Relaxed structures: P2/c InNbO4(110) on I-42d CuBS2(101)

2 cells of InNbO4(110) on 3 of CuBS2(101), with [1-11] along [1-3-1]; the film is strained by +0.2% and −1.4% in the plane and +0.8% along its normal. The learned potential PET-MAD placed the film on the substrate, for up to three pairs of terminations. DFT then relaxed up to 6 Å on each side of the interface, with the rest of the substrate held and the rest of the film rigid, and the same atoms of each slab alone.

The interface (30 B, 30 Cu, 20 In, 20 Nb, 80 O and 60 S atoms), relaxed in r2SCAN+rVV10:
240
Lattice="7.4615 5.1469 0 -7.4615 5.1469 0 0 0 53.76" pbc="T T F"
S -5.622 5.088 6.562
S -0.648 5.088 6.562
S 4.327 5.088 6.562
Cu -2.4 3.954 6.713
Cu 2.574 3.954 6.713
Cu 0.087 9.101 6.713
Cu 0.241 1.209 7.534
Cu -2.246 6.356 7.534
Cu 2.728 6.356 7.534
S -3.783 3.138 8.083
S 1.191 3.138 8.083
S -1.296 8.284 8.083
B -5.02 4.648 8.328
B -0.045 4.648 8.328
B 4.929 4.648 8.328
S -1.505 1.075 8.9
S -3.992 6.222 8.9
S 0.982 6.222 8.9
B -2.477 2.661 9.46
B 2.497 2.661 9.46
B 0.01 7.808 9.46
S -1.253 4.126 9.771
S 3.721 4.126 9.771
S 1.234 9.273 9.771
Cu -0.012 0.695 10.542
Cu -2.5 5.842 10.542
Cu 2.475 5.842 10.542
S 1.515 2.265 11.086
S -0.973 7.412 11.086
S 4.002 7.412 11.086
Cu -4.974 3.853 11.63
Cu 0 3.853 11.63
Cu 4.974 3.853 11.63
S -3.731 5.567 12.405
S 1.244 5.567 12.405
S 6.218 5.567 12.405
B -2.487 1.881 12.719
B 2.487 1.881 12.719
B 0 7.027 12.719
S -1.506 3.468 13.263
S 3.468 3.468 13.263
S 0.981 8.615 13.263
B -2.487 5.055 13.807
B 2.487 5.055 13.807
B 0 10.202 13.807
S 1.244 1.368 14.122
S -1.244 6.515 14.122
S 3.731 6.515 14.122
Cu 0 3.083 14.896
Cu -2.487 8.229 14.896
Cu 2.487 8.229 14.896
S -3.468 4.67 15.441
S 1.506 4.67 15.441
S 6.481 4.67 15.441
Cu -4.974 6.257 15.985
Cu 0 6.257 15.985
Cu 4.974 6.257 15.985
S -1.244 2.824 16.759
S 3.731 2.824 16.759
S 1.244 7.971 16.759
B -2.487 4.284 17.074
B 2.487 4.284 17.074
B 0 9.431 17.074
S 0.981 0.725 17.618
S -1.507 5.872 17.618
S 3.468 5.872 17.618
B 0 2.312 18.162
B -2.487 7.459 18.162
B 2.487 7.459 18.162
S -3.731 3.772 18.477
S 1.244 3.772 18.477
S -1.244 8.919 18.477
Cu -4.974 5.486 19.251
Cu 0 5.486 19.251
Cu 4.974 5.486 19.251
S -0.981 1.927 19.796
S -3.468 7.074 19.796
S 1.507 7.074 19.796
Cu -2.487 3.514 20.34
Cu 2.487 3.514 20.34
Cu 0 8.661 20.34
S -6.218 5.228 21.114
S -1.244 5.228 21.114
S 3.731 5.228 21.114
B 0 1.541 21.429
B -2.487 6.688 21.429
B 2.487 6.688 21.429
S -3.994 3.128 21.973
S 0.981 3.128 21.973
S -1.506 8.275 21.973
B -4.978 4.726 22.527
B -0.013 4.72 22.51
B 4.975 4.718 22.521
S -1.247 1.037 22.837
S -3.718 6.16 22.847
S 1.233 6.18 22.823
Cu 2.539 2.754 23.532
Cu 0.018 7.906 23.621
Cu -2.524 2.733 23.698
S -0.986 4.368 24.134
S 4 4.331 24.156
S -5.95 4.364 24.167
Cu 0.027 0.804 24.702
Cu 2.41 5.829 24.688
Cu -2.595 5.879 24.784
S 1.274 2.549 25.356
S -1.272 7.577 25.429
S 3.556 7.578 25.439
B 5.05 3.949 25.757
B 0.057 3.989 25.752
B -4.985 4.045 25.851
B -2.259 2.074 26.099
S 5.98 5.548 26.337
S 1.01 5.505 26.394
S -4.016 5.574 26.52
B 2.418 2.131 26.835
S -1.383 3.45 26.948
B -0.05 7.112 26.865
S 1.113 8.689 27.103
S 3.831 3.489 27.22
O 1.714 2.224 28.022
O -0.435 6.933 28.238
O 3.254 7.736 28.841
In -2.371 7.245 29.055
O -0.667 1.065 29.153
Nb 1.543 7.201 29.229
In -2.298 2.255 29.311
Nb 1.024 1.569 29.619
O 1.899 5.496 29.672
O -5.222 5.368 29.796
O -1.405 3.999 29.94
O -1.581 8.946 29.941
O 1.153 7.999 30.861
O 1.179 2.87 30.972
O -2.564 6.337 30.96
O 4.813 6.268 31.093
Nb 5.871 4.678 31.506
Nb -1.598 4.701 31.6
In 2.113 4.69 31.596
O 0.161 0.392 31.682
In -5.275 4.601 31.708
O -3.442 3.676 31.843
O 3.954 3.742 31.852
O 0.102 5.478 31.865
O -1.248 3.053 32.71
O 2.615 6.468 32.736
O -1.252 8.25 32.698
O -4.816 6.444 32.76
Nb -3.143 7.294 32.947
In 0.581 2.09 32.987
In 0.547 7.22 32.967
Nb 4.344 7.21 32.978
O -2.168 5.669 33.448
O 5.359 5.631 33.465
O 1.597 3.876 33.63
O 1.559 9 33.623
O -3.254 2.862 34.677
O -3.254 8.009 34.677
O 0.482 1.104 34.838
O 0.482 6.251 34.838
Nb -5.973 4.637 35.337
In -2.233 4.644 35.328
Nb 1.489 4.637 35.337
In 5.229 4.644 35.328
O -0.408 3.654 35.59
O -4.277 5.434 35.557
O 3.184 5.434 35.557
O -0.408 8.801 35.59
O 1.825 3.03 36.448
O 1.825 8.177 36.448
O -1.764 1.25 36.486
O -1.764 6.397 36.486
Nb -0.07 2.051 36.706
In -3.81 7.19 36.714
Nb -0.07 7.198 36.706
In 3.652 7.19 36.714
O -6.529 5.582 37.202
O 0.932 5.582 37.202
O -2.788 3.822 37.368
O 4.673 3.822 37.368
O -0.174 2.811 38.421
O -0.174 7.958 38.421
O -3.9 6.2 38.582
O 3.562 6.2 38.582
In -6.615 4.593 39.072
Nb -2.893 4.586 39.081
In 0.847 4.593 39.072
Nb 4.568 4.586 39.081
O -4.79 3.603 39.334
O 2.671 3.603 39.334
O -1.197 5.383 39.301
O 6.264 5.383 39.301
O 1.315 1.199 40.23
O -2.556 2.979 40.193
O 1.316 6.346 40.23
O -2.556 8.126 40.193
In -0.73 1.992 40.458
Nb -4.452 7.147 40.45
In -0.73 7.139 40.458
Nb 3.01 7.148 40.45
O -3.45 5.531 40.946
O 4.012 5.531 40.946
O 0.291 3.772 41.112
O 0.291 8.918 41.112
O 2.922 2.789 42.155
O 2.922 7.936 42.155
O -0.807 0.987 42.318
O -0.807 6.134 42.318
Nb 0.171 4.527 42.825
In -3.528 4.571 42.815
In 3.934 4.571 42.815
Nb 0.171 9.674 42.825
O -1.721 3.574 43.117
O -5.604 5.346 43.05
O 1.857 5.346 43.05
O -1.721 8.72 43.117
O 0.516 2.897 43.914
O -3.067 6.324 43.936
O 4.395 6.324 43.936
O 0.516 8.044 43.914
In 2.375 1.996 44.128
In 2.375 7.143 44.128
Nb -1.351 1.933 44.211
Nb -1.351 7.08 44.211
O -0.417 5.413 44.741
O 7.045 5.413 44.741
O -4.229 3.84 44.839
O 3.233 3.84 44.839
O -1.394 2.535 45.93
O -1.394 7.682 45.93
O -4.894 6.424 46.072
O 2.568 6.424 46.072
In -0.762 4.399 46.549
Nb -4.503 4.71 46.469
Nb 2.959 4.71 46.469
In -0.762 9.546 46.549
O 1.239 4.198 47.14
O 1.239 9.345 47.14
O -2.748 4.73 47.202
O 4.713 4.73 47.202

The strained slab of P2/c InNbO4(110) alone (20 In, 20 Nb and 80 O atoms), relaxed in r2SCAN+rVV10:
120
Lattice="7.4615 5.1469 0 -7.4615 5.1469 0 0 0 32" pbc="T T F"
O -0.216 1.969 6.676
O 3.252 2.5 6.743
O -0.217 7.115 6.676
O 3.252 7.647 6.742
In -2.207 2.28 7.333
In -2.207 7.427 7.333
Nb 1.535 1.988 7.415
Nb 1.535 7.134 7.415
O -5.531 5.424 7.817
O 1.931 5.423 7.817
O -1.586 4.145 7.961
O 5.876 4.145 7.961
O 1.26 2.85 9.047
O 1.26 7.997 9.047
O -2.556 6.417 9.153
O 4.905 6.417 9.153
Nb -1.615 4.75 9.682
Nb 5.846 4.75 9.682
In -5.344 4.698 9.758
In 2.117 4.699 9.758
O 0.099 0.36 9.95
O 0.099 5.507 9.95
O -3.487 3.787 9.974
O 3.974 3.787 9.974
O -1.245 3.116 10.78
O -1.245 8.263 10.78
O -4.822 6.486 10.851
O 2.64 6.486 10.851
In 0.566 2.116 11.071
Nb -3.137 2.164 11.063
Nb -3.137 7.31 11.063
In 0.566 7.263 11.071
O -2.154 5.701 11.567
O 5.308 5.701 11.567
O 1.579 3.897 11.739
O 1.579 9.044 11.739
O -3.253 2.911 12.782
O 4.208 2.911 12.782
O 0.483 1.153 12.943
O 0.483 6.3 12.943
Nb -5.972 4.686 13.442
In -2.233 4.693 13.434
Nb 1.489 4.686 13.442
In 5.229 4.693 13.434
O -0.408 3.703 13.695
O -4.277 5.483 13.663
O 3.185 5.483 13.663
O -0.408 8.85 13.695
O -1.764 1.299 14.592
O 1.826 3.079 14.554
O -1.764 6.446 14.592
O 1.826 8.226 14.554
Nb -0.07 2.1 14.812
In -3.81 7.239 14.819
Nb -0.07 7.247 14.812
In 3.652 7.239 14.819
O -6.529 5.631 15.307
O 0.933 5.631 15.307
O -2.788 3.871 15.473
O 4.673 3.871 15.473
O -0.174 2.86 16.526
O -0.174 8.007 16.526
O -3.899 6.249 16.687
O 3.562 6.249 16.687
In -6.614 4.642 17.178
Nb -2.893 4.635 17.186
In 0.847 4.642 17.178
Nb 4.569 4.635 17.186
O -4.79 3.652 17.439
O 2.672 3.652 17.439
O -1.197 5.432 17.407
O 6.264 5.432 17.407
O 1.316 1.248 18.336
O -2.556 3.028 18.298
O 1.316 6.395 18.336
O -2.556 8.175 18.298
In -0.73 2.041 18.563
Nb -4.451 7.197 18.556
In -0.73 7.188 18.563
Nb 3.01 7.197 18.556
O -3.449 5.58 19.051
O 4.012 5.58 19.051
O 0.291 3.821 19.218
O 0.292 8.967 19.218
O 2.922 2.838 20.26
O 2.922 7.985 20.26
O -0.807 1.036 20.424
O -0.807 6.183 20.424
In -3.528 4.62 20.92
Nb 0.171 4.576 20.93
In 3.934 4.62 20.92
Nb 0.172 9.723 20.93
O -1.721 3.623 21.222
O -5.604 5.395 21.155
O 1.858 5.395 21.155
O -1.721 8.769 21.222
O 0.517 2.946 22.019
O -3.067 6.373 22.041
O 4.395 6.373 22.041
O 0.517 8.093 22.019
In 2.375 2.045 22.233
In 2.375 7.192 22.233
Nb -1.351 1.982 22.316
Nb -1.351 7.129 22.316
O -0.416 0.315 22.846
O -0.416 5.462 22.846
O -4.229 3.889 22.944
O 3.233 3.889 22.944
O -1.394 2.584 24.035
O -1.394 7.731 24.035
O -4.894 6.473 24.177
O 2.568 6.473 24.177
Nb -4.503 4.759 24.574
Nb 2.959 4.759 24.574
In -0.762 4.448 24.654
In -0.762 9.595 24.654
O 1.239 4.247 25.245
O 1.239 9.394 25.245
O -2.748 4.779 25.307
O 4.714 4.779 25.307

The interface (30 B, 30 Cu, 20 In, 20 Nb, 80 O and 60 S atoms), relaxed in r2SCAN+rVV10:
240
Lattice="7.4615 5.1469 0 -7.4615 5.1469 0 0 0 53.76" pbc="T T F"
S -3.763 3.147 6.524
S 1.211 3.147 6.524
S -1.276 8.294 6.524
S -1.509 1.064 7.153
S -3.996 6.211 7.153
S 0.979 6.211 7.153
B -4.706 4.503 7.34
B 0.268 4.503 7.34
B 5.242 4.503 7.34
B -2.511 2.561 7.828
B 2.464 2.561 7.828
B -0.024 7.708 7.828
S -1.321 4.152 8.171
S 3.653 4.152 8.171
S 1.166 9.299 8.171
Cu -0.063 0.728 8.899
Cu -2.55 5.875 8.899
Cu 2.424 5.875 8.899
S 1.515 2.241 9.486
S -0.972 7.388 9.486
S 4.003 7.388 9.486
Cu -4.967 3.855 9.98
Cu 0.007 3.855 9.98
Cu 4.981 3.855 9.98
S -3.734 5.572 10.793
S 1.241 5.572 10.793
S 6.215 5.572 10.793
B -2.49 1.873 11.112
B 2.484 1.873 11.112
B -0.003 7.02 11.112
S -1.506 3.468 11.648
S 3.468 3.468 11.648
S 0.981 8.615 11.648
B -2.487 5.055 12.192
B 2.487 5.055 12.192
B 0 10.202 12.192
S 1.244 1.368 12.506
S -1.244 6.515 12.506
S 3.731 6.515 12.506
Cu 0 3.083 13.281
Cu -2.487 8.229 13.281
Cu 2.487 8.229 13.281
S -3.468 4.67 13.825
S 1.506 4.67 13.825
S 6.481 4.67 13.825
Cu -4.974 6.257 14.369
Cu 0 6.257 14.369
Cu 4.974 6.257 14.369
S -1.244 2.824 15.144
S 3.731 2.824 15.144
S 1.244 7.971 15.144
B -2.487 4.284 15.458
B 2.487 4.284 15.458
B 0 9.431 15.458
S 0.981 0.725 16.003
S -1.507 5.872 16.003
S 3.468 5.872 16.003
B 0 2.312 16.547
B -2.487 7.459 16.547
B 2.487 7.459 16.547
S -3.731 3.772 16.861
S 1.244 3.772 16.861
S -1.244 8.919 16.861
Cu -4.974 5.486 17.636
Cu 0 5.486 17.636
Cu 4.974 5.486 17.636
S -0.981 1.927 18.18
S -3.468 7.074 18.18
S 1.507 7.074 18.18
Cu -2.487 3.514 18.724
Cu 2.487 3.514 18.724
Cu 0 8.661 18.724
S -6.218 5.228 19.499
S -1.244 5.228 19.499
S 3.731 5.228 19.499
B 0 1.541 19.813
B -2.487 6.688 19.813
B 2.487 6.688 19.813
S -3.994 3.128 20.358
S 0.981 3.128 20.358
S -1.506 8.275 20.358
B -4.974 4.716 20.902
B 0 4.716 20.902
B 4.974 4.716 20.902
S -1.244 1.029 21.216
S -3.731 6.176 21.216
S 1.244 6.176 21.216
Cu -2.487 2.743 21.991
Cu 2.487 2.743 21.991
Cu 0 7.89 21.991
S -5.958 4.337 22.533
S -0.966 4.32 22.548
S 3.986 4.338 22.522
Cu -0.057 0.737 23.118
Cu -2.507 5.868 23.072
Cu 2.439 5.891 23.12
S 1.232 2.447 23.83
S -1.264 7.599 23.787
S 3.719 7.613 23.821
B 4.967 3.902 24.137
B -4.978 3.913 24.168
B 0.017 3.926 24.193
S -3.953 5.458 24.724
S 0.962 5.508 24.794
S 5.926 5.5 24.77
B 2.451 1.868 25.233
B -0.078 7.129 25.232
B -2.574 1.99 25.279
S 3.717 3.375 25.499
S 1.185 8.575 25.529
S -1.25 3.431 25.598
Cu 2.725 5.319 26.122
Cu -2.4 5.245 26.384
Cu -0.05 0.094 26.456
S 1.759 1.403 26.925
S -0.899 6.854 26.921
S 4.159 6.823 26.97
Cu 0.18 2.873 27.148
Cu -2.254 8.52 27.334
Cu 2.334 7.887 27.351
O 3.835 4.203 28.322
O -2.904 5.047 28.477
O 0.778 4.042 28.658
O 1.466 8.955 28.748
In -0.598 9.662 29.079
In -1.069 4.652 29.32
Nb 2.475 4.516 29.442
Nb -4.56 4.808 29.41
O 2.312 6.307 29.734
O -1.634 2.74 29.913
O -5.321 6.389 29.859
O -1.546 7.95 29.962
O -4.222 3.865 30.981
O 6.949 5.497 31.019
O 3.09 3.791 31.062
O -0.525 5.569 31.09
Nb -1.457 1.989 31.558
Nb -1.503 7.221 31.619
In 2.264 7.187 31.638
In 2.217 2.001 31.797
O -3.191 6.351 31.82
O 0.383 2.993 31.875
O 4.282 6.38 31.857
O 0.413 8.124 31.907
O -1.82 3.629 32.722
O -5.701 5.354 32.826
O 1.712 5.417 32.77
O -1.845 8.799 32.769
In -3.622 4.606 33.026
Nb 0.019 4.598 33.015
In 3.783 4.654 32.999
Nb 0.044 9.727 33.013
O -0.904 1.059 33.487
O -0.959 6.204 33.513
O 2.8 2.859 33.698
O 2.808 7.966 33.67
O 0.173 3.836 34.725
O 0.173 8.982 34.725
O -3.563 5.593 34.886
O 3.899 5.593 34.886
In -0.848 2.053 35.377
Nb 2.892 2.061 35.385
In -0.848 7.2 35.377
Nb 2.892 7.208 35.385
O 1.197 1.263 35.605
O -2.672 3.043 35.638
O 1.197 6.41 35.605
O -2.672 8.19 35.638
O -4.906 3.667 36.497
O 2.556 3.667 36.497
O -1.316 5.447 36.535
O 6.145 5.447 36.535
Nb -3.011 4.646 36.755
Nb 4.451 4.646 36.755
In -6.732 4.654 36.762
In 0.73 4.654 36.762
O -4.013 6.263 37.25
O 3.449 6.263 37.25
O -0.292 2.875 37.416
O -0.292 8.022 37.416
O -2.907 3.886 38.469
O 4.555 3.886 38.469
O -6.642 5.644 38.63
O 0.819 5.644 38.63
Nb -0.187 2.111 39.129
In -3.927 7.251 39.12
Nb -0.187 7.258 39.129
In 3.534 7.251 39.12
O -1.883 1.314 39.35
O -1.883 6.461 39.35
O 1.71 3.094 39.382
O 1.71 8.241 39.382
O -0.524 3.718 40.241
O -0.524 8.865 40.241
O -4.396 5.498 40.279
O 3.066 5.498 40.279
Nb -6.09 4.697 40.498
In -2.35 4.705 40.506
Nb 1.371 4.697 40.498
In 5.112 4.705 40.506
O 0.369 1.167 40.994
O 0.369 6.313 40.994
O -3.372 2.926 41.16
O 4.09 2.926 41.16
O 1.459 3.908 42.203
O 1.459 9.055 42.203
O -2.273 5.71 42.367
O 5.188 5.71 42.367
In 0.447 2.127 42.863
Nb -3.252 7.317 42.873
In 0.447 7.273 42.863
Nb 4.21 7.317 42.873
O -4.938 6.498 43.098
O 2.524 6.498 43.098
O -1.36 3.124 43.165
O -1.359 8.271 43.165
O -0.013 0.373 43.984
O -3.597 3.8 43.962
O 3.865 3.8 43.962
O -0.013 5.52 43.984
In -5.455 4.702 44.176
In 2.006 4.702 44.176
Nb -1.729 4.764 44.259
Nb 5.733 4.764 44.259
O -2.664 6.431 44.789
O 4.798 6.431 44.789
O 1.148 2.857 44.887
O 1.148 8.004 44.887
O -1.686 4.162 45.978
O 5.775 4.162 45.978
O -5.648 5.42 46.12
O 1.814 5.42 46.12
Nb 1.422 1.987 46.517
Nb 1.422 7.134 46.517
In -2.318 2.298 46.597
In -2.318 7.445 46.597
O -0.332 1.968 47.25
O 3.142 2.499 47.188
O -0.332 7.114 47.25
O 3.142 7.646 47.188
